Relaxed structures from a DFT study of randomly placed Ta atoms on Si sites in TaSi2 (P6222); 5.8 per 100 lattice sites, or 9% of the Si sites

They can include metastable forms, forms that only their symmetry keeps from distorting, and reference structures, such as a clean host or a free molecule. Many lattices were held, and may come from another functional. Learned potentials proposed many of the starting structures, and made any amorphous part.

A periodic cell (115 Si and 74 Ta atoms), relaxed in PBEsol with the lattice free:
189
Lattice="-11.945 4.1511 0.0097 2.3956 4.1386 -13.3898 -7.152 -12.4257 -6.6919" pbc="T T T"
Ta -5.946 -6.229 -19.068
Ta -13.186 -4.855 -19.015
Ta -8.435 -4.897 -18.999
Si -15.552 -3.453 -18.968
Ta -10.783 -6.282 -18.939
Ta -11.964 -0.042 -16.85
Si -7.107 -5.498 -16.76
Si -11.944 -2.839 -16.798
Si -2.368 -2.819 -16.761
Ta -7.182 -8.298 -16.687
Si -9.515 -6.92 -16.725
Ta -4.751 -6.797 -16.666
Si -11.92 -5.473 -16.708
Ta -14.314 -4.095 -16.744
Ta -4.74 -4.066 -16.738
Si -7.137 -2.854 -16.722
Si -14.325 -1.319 -16.711
Si -9.573 -1.281 -16.712
Si -4.748 -1.317 -16.737
Ta -7.135 -0.091 -16.73
Ta -9.54 -4.111 -16.641
Ta -10.711 -2.188 -14.591
Si -8.394 -8.943 -14.48
Si -10.677 -7.63 -14.499
Ta -13.055 -6.261 -14.482
Ta -8.321 -6.244 -14.495
Ta -15.422 -4.851 -14.459
Si -5.948 -4.866 -14.501
Si -10.774 -4.823 -14.479
Si -13.042 -3.507 -14.49
Si -8.239 -3.52 -14.532
Si -3.502 -3.475 -14.481
Ta -5.943 -2.078 -14.501
Ta -1.286 -1.985 -14.505
Si -13.068 -0.654 -14.476
Si -8.511 -0.638 -14.502
Si -3.648 -0.644 -14.504
Si -6.012 0.69 -14.481
Si -1.155 0.698 -14.488
Ta -10.853 0.836 -14.506
Ta -8.397 2.136 -14.508
Ta -3.578 2.068 -14.497
Si -5.992 3.493 -14.469
Si -8.336 4.859 -14.539
Si -5.9 -7.651 -14.44
Ta 1.174 2.064 -14.394
Si -10.822 3.528 -14.44
Ta -15.413 -2.045 -14.333
Ta -8.237 -2.141 -12.372
Si -5.878 -8.966 -12.279
Si -10.675 -8.95 -12.288
Si -13.163 -7.641 -12.265
Si -8.386 -7.62 -12.271
Ta -10.72 -6.204 -12.29
Si -13.119 -4.828 -12.261
Si -8.23 -4.828 -12.335
Si -5.946 -3.495 -12.285
Si -10.761 -3.427 -12.286
Ta -3.558 -2.057 -12.269
Ta -10.85 -0.74 -12.278
Si -5.92 -0.638 -12.255
Si -13.101 0.706 -12.26
Ta -8.331 0.7 -12.255
Si -3.62 0.675 -12.262
Ta -1.186 2.108 -12.259
Si -3.526 3.464 -12.261
Si -6.04 4.835 -12.283
Si -1.22 4.826 -12.312
Ta -8.42 6.18 -12.253
Ta -5.924 -6.224 -12.234
Si -3.517 -4.768 -12.188
Si -15.584 -3.483 -12.164
Ta -13.219 -2.111 -12.223
Si -1.143 -0.618 -12.229
Ta -5.91 2.118 -12.235
Si -8.293 3.478 -12.228
Si 1.261 3.534 -12.227
Si -10.813 4.838 -12.206
Ta -15.531 -6.252 -12.146
Ta -10.744 2.205 -12.136
Ta -9.494 -4.256 -10.167
Si -7.146 -11.099 -10.058
Si -9.523 -9.595 -10.092
Ta -11.912 -8.294 -10.08
Ta -7.144 -8.289 -10.056
Si -9.551 -6.949 -10.059
Si -11.931 -5.485 -10.078
Si -7.123 -5.479 -10.058
Si -7.121 -2.838 -10.069
Ta -9.464 -1.508 -10.061
Si -14.281 -6.985 -10.035
Si -4.77 -6.968 -10
Si -16.717 -5.433 -9.997
Ta -14.295 -4.125 -10.007
Ta -4.772 -4.133 -10.011
Si -11.864 -2.761 -10.023
Si -2.397 -2.793 -10.027
Si -14.328 -1.291 -9.986
Si -4.763 -1.331 -10.033
Ta -2.399 0.018 -10.028
Si -9.571 1.248 -10.006
Si -4.771 1.32 -10.014
Si -0.013 1.344 -10.039
Si -7.202 2.78 -10.022
Si -2.386 2.823 -10.03
Si -11.965 2.861 -9.965
Ta -4.785 4.122 -10.024
Ta -9.56 4.162 -10.003
Si -7.175 5.536 -10.019
Si -9.571 7.005 -10.029
Ta -7.112 -0.024 -9.917
Ta -12.016 0.087 -9.943
Ta -10.711 -10.395 -7.938
Si -15.454 -7.576 -7.856
Ta -13.141 -6.208 -7.858
Si -8.355 -3.44 -7.899
Ta -5.99 -10.324 -7.827
Si -13.108 -8.958 -7.794
Si -8.427 -8.932 -7.844
Si -10.699 -7.555 -7.826
Si -5.929 -7.614 -7.802
Ta -8.299 -6.233 -7.837
Ta -3.582 -6.201 -7.804
Si -15.58 -4.777 -7.828
Ta -10.705 -4.829 -7.786
Si -6.01 -4.796 -7.803
Si -13.088 -3.454 -7.787
Si -3.536 -3.471 -7.785
Ta -5.968 -2.074 -7.798
Ta -1.202 -2.073 -7.801
Si -3.633 -0.669 -7.804
Si -13.207 -0.642 -7.753
Si -8.428 -0.6 -7.777
Si -10.669 0.645 -7.83
Si -5.91 0.667 -7.752
Si -1.148 0.664 -7.809
Ta -8.364 2.101 -7.781
Ta -3.583 2.071 -7.818
Ta 1.166 2.056 -7.826
Si -10.809 3.521 -7.816
Si -6.025 3.466 -7.812
Si -8.305 4.839 -7.764
Ta -10.777 -2.036 -7.694
Ta -8.3 -2.073 -5.669
Ta -10.711 2.096 -5.676
Si -5.947 -8.983 -5.578
Si -13.149 -7.646 -5.562
Si -8.424 -7.639 -5.596
Ta -15.49 -6.168 -5.644
Ta -5.97 -6.205 -5.578
Si -13.051 -4.795 -5.631
Si -8.338 -4.813 -5.611
Si -3.536 -4.802 -5.563
Si -15.595 -3.462 -5.611
Si -6.009 -3.492 -5.581
Ta -13.18 -2.062 -5.575
Ta -3.605 -2.07 -5.578
Si -5.919 -0.664 -5.575
Si -1.161 -0.658 -5.607
Si -10.702 -0.604 -5.574
Si -8.409 0.648 -5.558
Si -13.176 0.711 -5.567
Si -3.627 0.669 -5.615
Ta -5.969 2.071 -5.583
Ta -1.178 2.079 -5.595
Si -8.304 3.482 -5.574
Si -10.808 4.795 -5.55
Ta -10.753 -6.226 -5.493
Si -10.754 -3.416 -5.498
Si -11.92 -2.803 -3.37
Si -7.171 -2.824 -3.368
Ta -9.508 -1.465 -3.36
Ta -11.978 -0.036 -3.365
Ta -2.416 0.008 -3.413
Si -9.597 1.323 -3.401
Si -4.779 1.307 -3.397
Si -7.142 2.83 -3.378
Ta -4.767 -4.122 -3.34
Si -2.367 -2.791 -3.323
Si -14.333 -1.361 -3.322
Si -4.789 -1.341 -3.35
Ta -7.147 0.026 -3.319
Ta -11.936 2.719 -3.316
Ta -9.525 4.15 -3.336
Si -1.13 0.623 -1.194
Ta -8.324 2.053 -1.226
Si -3.627 -0.675 -1.131
Si -5.901 0.642 -1.121
Si -10.711 3.508 -1.065

A periodic cell (115 Si and 74 Ta atoms), relaxed in PBEsol with the lattice free:
189
Lattice="-2.3949 4.1601 13.4101 11.9474 -4.13 6.691 7.1669 12.4135 0.0174" pbc="T T T"
Si 1.069 0.711 1.047
Si 3.54 4.801 1.139
Ta 5.955 6.199 1.148
Si 5.964 8.922 1.064
Ta 3.57 2.038 1.16
Si 4.779 -1.328 3.332
Ta 2.393 -0.019 3.339
Si 7.162 5.443 3.34
Ta 7.194 8.262 3.324
Ta 4.769 9.736 3.296
Si 4.776 1.305 3.352
Si 0.039 1.37 3.376
Si 2.399 2.803 3.392
Si 7.193 2.756 3.416
Ta 4.774 4.149 3.365
Ta 9.55 4.152 3.364
Si 2.375 5.434 3.359
Si 4.794 6.961 3.374
Si 9.563 6.998 3.381
Ta 11.949 8.267 3.391
Si 9.556 9.605 3.402
Si 7.16 11.074 3.353
Si 6.037 4.794 5.547
Ta 8.391 6.145 5.493
Si 15.592 7.638 5.536
Ta 8.292 -2.033 5.613
Si 5.923 -0.639 5.559
Si 10.736 -0.634 5.641
Si 3.609 0.671 5.568
Ta 8.275 0.724 5.611
Ta 1.19 2.1 5.612
Ta 5.904 2.097 5.59
Si 8.329 3.437 5.627
Si 3.529 3.49 5.59
Si 13.096 3.495 5.612
Si 1.264 4.814 5.63
Si 10.825 4.806 5.598
Ta 3.588 6.208 5.585
Ta 13.178 6.235 5.609
Si 5.985 7.64 5.565
Si 10.684 7.63 5.642
Si 3.668 8.939 5.622
Si 13.183 8.947 5.589
Si 8.359 8.957 5.598
Ta 5.963 10.404 5.582
Ta 10.768 10.359 5.592
Si 8.299 11.792 5.556
Si 6.036 13.104 5.64
Ta 10.732 2.098 5.694
Ta 15.421 6.171 7.714
Ta 17.854 7.485 7.749
Ta 13.112 -0.671 7.799
Si 5.985 0.684 7.82
Ta 3.591 2.082 7.804
Ta 13.151 2.111 7.821
Si 1.247 3.48 7.829
Si 6.069 3.488 7.805
Si 15.59 3.476 7.836
Si 3.515 4.801 7.779
Si 8.336 4.813 7.789
Si 13.08 4.805 7.84
Ta 5.912 6.14 7.753
Ta 1.215 6.226 7.82
Si 13.187 7.651 7.829
Si 10.718 8.957 7.835
Si 15.547 8.95 7.83
Ta 13.136 10.341 7.837
Ta 3.494 10.386 7.766
Ta 8.453 10.433 7.779
Si 10.841 11.784 7.785
Si 8.293 13.091 7.806
Ta 10.71 -2.004 7.928
Si 8.399 -0.648 7.891
Si 10.719 0.666 7.919
Si 10.81 3.5 7.873
Ta 10.788 6.215 7.872
Ta 8.326 7.526 7.852
Si 3.652 7.669 7.868
Ta 6.075 8.998 7.878
Si 5.984 11.724 7.857
Ta 5.964 14.475 7.853
Ta 8.409 2.123 7.952
Ta 4.747 4.133 9.929
Ta 9.581 12.44 9.947
Si 4.776 1.351 10.032
Si 2.383 2.814 10.037
Ta -0.002 4.122 10.033
Si 2.374 5.447 10.038
Si 7.245 5.517 9.98
Si 14.344 6.961 10.046
Si 7.076 11.012 10.044
Si 11.96 11.128 10.043
Si 9.543 -1.271 10.126
Ta 7.161 0.044 10.079
Si 9.566 1.324 10.118
Si 11.96 2.818 10.084
Si 7.147 2.863 10.12
Ta 9.567 4.121 10.072
Ta 14.318 4.123 10.09
Si 11.955 5.477 10.084
Si 4.799 6.969 10.06
Si 9.605 6.957 10.09
Ta 2.34 8.266 10.132
Ta 11.974 8.301 10.061
Ta 16.72 8.393 10.126
Si 9.548 9.649 10.07
Si 14.329 9.631 10.072
Ta 4.668 9.781 10.107
Ta 4.757 12.542 10.064
Si 7.199 13.721 10.099
Ta 11.935 0.021 10.183
Ta 7.219 8.238 10.254
Si 3.554 3.512 12.25
Ta 5.908 4.952 12.231
Si 10.696 -0.653 12.336
Si 8.41 0.684 12.295
Ta 5.949 2.084 12.3
Ta 10.747 2.085 12.302
Si -1.317 3.502 12.305
Si 8.306 3.525 12.289
Si 13.099 3.493 12.3
Si 1.21 4.801 12.266
Si 10.819 4.798 12.255
Ta 3.486 6.248 12.296
Ta 13.143 6.226 12.284
Ta 8.387 6.261 12.277
Si 15.491 7.607 12.267
Si 10.703 7.652 12.28
Si 13.189 8.964 12.284
Ta 10.822 10.34 12.297
Ta 15.52 10.356 12.315
Si 3.563 11.692 12.285
Ta 8.437 11.708 12.285
Si 13.096 11.792 12.292
Si 6.051 13.067 12.325
Si 10.773 13.094 12.255
Ta 8.359 14.532 12.337
Si 1.085 7.615 12.35
Si 5.872 7.628 12.406
Si 3.604 8.92 12.386
Si 8.467 8.993 12.405
Ta 6.006 10.316 12.408
Ta 10.782 6.209 14.412
Si 8.416 -0.634 14.469
Si 5.883 0.695 14.478
Si 10.725 0.668 14.493
Ta 3.574 2.098 14.506
Ta 8.356 2.098 14.476
Si 1.23 3.501 14.529
Si 6.041 3.504 14.499
Si 10.822 3.499 14.474
Si 3.558 4.818 14.478
Si 13.095 4.816 14.511
Si 8.321 4.863 14.505
Si 8.379 7.631 14.534
Si 13.156 7.647 14.503
Si 15.451 8.962 14.503
Ta 13.108 10.384 14.506
Si 6.047 11.787 14.547
Si 10.731 11.784 14.525
Ta 5.961 6.228 14.639
Si 3.624 7.613 14.58
Si 5.908 8.937 14.591
Si 10.679 8.935 14.586
Si 8.329 13.113 14.58
Ta 6.029 14.509 14.561
Ta 8.361 10.352 14.666
Si 9.593 1.336 16.619
Ta 14.29 12.404 16.623
Si 11.972 2.839 16.68
Ta 4.76 4.137 16.66
Ta 9.561 4.063 16.701
Si 11.938 5.49 16.719
Si 14.305 6.98 16.723
Si 14.282 9.623 16.692
Si 16.706 11.161 16.736
Si 11.917 13.749 16.741
Si 7.16 2.789 16.772
Si 7.227 5.464 16.813
Ta 9.568 6.801 16.758
Ta 11.958 8.287 16.796
Si 9.569 9.595 16.838
Si 11.92 11.119 16.758
Ta 10.739 2.111 18.815
Ta 8.306 0.844 18.876
Si 10.757 4.917 18.925
Ta 15.552 10.245 18.87
Ta 13.161 6.207 18.993
Si 13.199 8.914 18.967

A periodic cell (115 Si and 74 Ta atoms), relaxed in PBEsol with the lattice free:
189
Lattice="-4.7798 0.0145 13.386 11.9467 -4.1238 6.6876 7.1792 12.4311 0.0169" pbc="T T T"
Si 1.139 0.633 1.068
Ta 3.606 2.044 1.148
Si 3.461 4.759 1.118
Si 5.931 8.95 1.117
Ta 8.365 10.356 1.134
Ta 4.762 -1.444 3.305
Ta 2.38 0.025 3.324
Ta 7.196 2.728 3.348
Si 4.781 6.968 3.343
Si 4.781 9.705 3.289
Si 7.19 11.132 3.346
Ta 7.196 0.021 3.357
Si 4.824 1.337 3.416
Si 0.028 1.395 3.355
Si 2.438 2.796 3.424
Ta 4.743 4.135 3.371
Si 2.392 5.425 3.372
Ta 7.148 5.653 3.378
Si 9.531 6.963 3.384
Ta 11.895 8.205 3.378
Ta 7.176 8.392 3.364
Si 9.583 9.635 3.397
Ta 13.159 6.21 5.535
Si 15.467 7.703 5.54
Si 5.95 -0.69 5.6
Si 1.156 -0.649 5.589
Si 10.753 -0.646 5.588
Si 3.639 0.642 5.591
Si -1.14 0.67 5.607
Si 8.375 0.717 5.617
Ta 1.205 2.061 5.607
Ta 10.654 2.162 5.587
Si 3.543 3.487 5.629
Si 8.307 3.535 5.614
Si 13.138 3.466 5.568
Si 1.272 4.777 5.579
Si 6.015 4.788 5.626
Si 10.816 4.85 5.613
Si 5.981 7.572 5.598
Si 10.686 7.645 5.609
Ta 3.607 8.995 5.567
Si 8.428 8.967 5.615
Si 13.135 9.049 5.584
Ta 6.038 10.38 5.573
Ta 8.426 -2.026 5.706
Ta 5.937 2.076 5.72
Ta 3.585 6.188 5.651
Ta 8.384 6.257 5.71
Ta 10.715 10.372 5.697
Ta 1.231 6.181 7.712
Ta 15.579 6.236 7.689
Si 13.176 7.638 7.73
Ta 10.665 -2.1 7.828
Ta 5.977 -2.05 7.834
Ta 13.07 -0.807 7.845
Si 3.648 -0.642 7.847
Si 1.145 0.672 7.815
Si 10.814 0.695 7.81
Ta -1.197 2.059 7.812
Ta 3.607 2.079 7.831
Ta 8.389 2.088 7.845
Si 1.274 3.473 7.791
Si 10.821 3.531 7.836
Si 15.634 3.545 7.824
Si 8.306 4.811 7.849
Si 13.12 4.906 7.789
Ta 10.749 6.242 7.806
Si 17.979 7.643 7.818
Si 5.894 8.965 7.799
Si 10.677 8.958 7.822
Ta 8.361 10.37 7.833
Si 6.027 11.773 7.837
Si 8.418 -0.602 7.866
Si 5.921 0.649 7.857
Ta 13.183 2.205 7.906
Si 6.05 3.507 7.858
Si 3.547 4.805 7.853
Ta 5.995 6.23 7.856
Si 3.644 7.612 7.86
Si 8.421 7.659 7.868
Si 15.461 8.939 7.873
Ta 3.58 10.38 7.928
Ta 11.961 8.32 9.937
Si 4.782 -1.313 10.037
Ta -2.385 0.046 10.044
Ta 2.384 0.014 10.017
Si 0 1.343 10.028
Si 4.779 1.345 10.038
Si 9.558 1.342 10.04
Si 2.404 2.837 10.03
Si 7.176 2.829 10.048
Ta 0.038 4.091 9.994
Ta 14.321 4.078 9.967
Ta 4.786 4.158 10.048
Ta 9.563 4.165 10.042
Si 2.395 5.498 10.019
Si 7.172 5.48 10.042
Ta 14.37 6.863 10.014
Si 9.548 6.963 10.012
Ta 7.159 8.31 10.036
Si 7.171 11.135 10.041
Si 7.169 -2.805 10.053
Si 9.553 -1.282 10.072
Ta 7.164 0.016 10.064
Ta 11.916 0.063 10.145
Si 11.925 2.86 10.076
Si 11.94 5.571 10.077
Si 4.801 6.972 10.065
Ta 2.46 8.315 10.116
Ta 16.782 8.363 10.085
Si 4.803 9.616 10.08
Si 9.573 9.619 10.054
Si 1.132 -0.608 12.203
Si 3.629 0.663 12.211
Si 8.431 0.66 12.242
Ta 1.19 2.106 12.234
Ta 5.963 2.1 12.236
Ta 10.76 2.087 12.245
Si 3.518 3.516 12.236
Si 8.302 3.498 12.224
Si 1.256 4.842 12.233
Ta 8.347 6.217 12.233
Si 13.181 8.929 12.249
Si 8.422 8.95 12.204
Ta 8.345 -2.065 12.276
Ta 3.578 -2.038 12.256
Si 10.691 -0.653 12.31
Si 5.914 -0.647 12.251
Si -1.126 0.686 12.26
Si -1.361 3.55 12.281
Si 13.12 3.501 12.254
Si 6.021 4.837 12.265
Si 10.804 4.827 12.312
Ta 3.612 6.23 12.274
Si 5.941 7.649 12.282
Ta 10.792 7.573 12.293
Si 15.537 7.59 12.32
Si 1.217 7.673 12.292
Si 3.677 8.962 12.324
Ta 6.015 10.365 12.259
Si 3.568 11.752 12.277
Ta 13.155 6.193 12.401
Ta 8.371 10.376 14.34
Si -1.179 -0.637 14.44
Si 5.913 0.685 14.427
Ta 3.605 2.065 14.363
Ta 8.294 2.091 14.381
Si 8.275 4.814 14.445
Ta 1.171 6.242 14.415
Si 8.321 -3.466 14.499
Ta 6.016 -2.018 14.47
Si 3.614 -0.687 14.48
Si 8.436 -0.618 14.485
Si 1.168 0.721 14.491
Si 10.745 0.697 14.47
Si 10.708 3.391 14.504
Si 1.235 3.525 14.487
Si 6.003 3.499 14.471
Si 3.519 4.791 14.518
Ta 5.966 6.25 14.49
Si 3.611 7.587 14.529
Si 8.457 7.656 14.477
Si 13.184 7.68 14.53
Si 5.956 9.014 14.514
Si 10.767 8.978 14.508
Si 13.156 4.763 14.587
Ta 10.741 6.163 14.618
Ta 7.09 -0.042 16.633
Si 7.151 -2.798 16.69
Si 9.536 -1.223 16.719
Si 4.748 1.339 16.675
Ta 9.605 1.534 16.72
Si 7.197 2.787 16.712
Ta 12.001 2.788 16.734
Ta 4.851 4.159 16.743
Ta 9.52 4.321 16.682
Si 7.142 5.488 16.715
Si 9.554 7.03 16.748
Ta 11.989 8.284 16.737
Ta 9.605 9.75 16.734
Si 4.771 -1.323 16.756
Si 12.004 5.534 16.787
Si 14.355 7.007 16.78
Ta 8.388 -2.144 18.87
Si 10.847 4.819 18.914
Si 6.026 -3.458 18.954
Ta 8.206 0.803 18.989
Ta 13.174 6.262 18.998
Ta 10.839 2.131 19.101
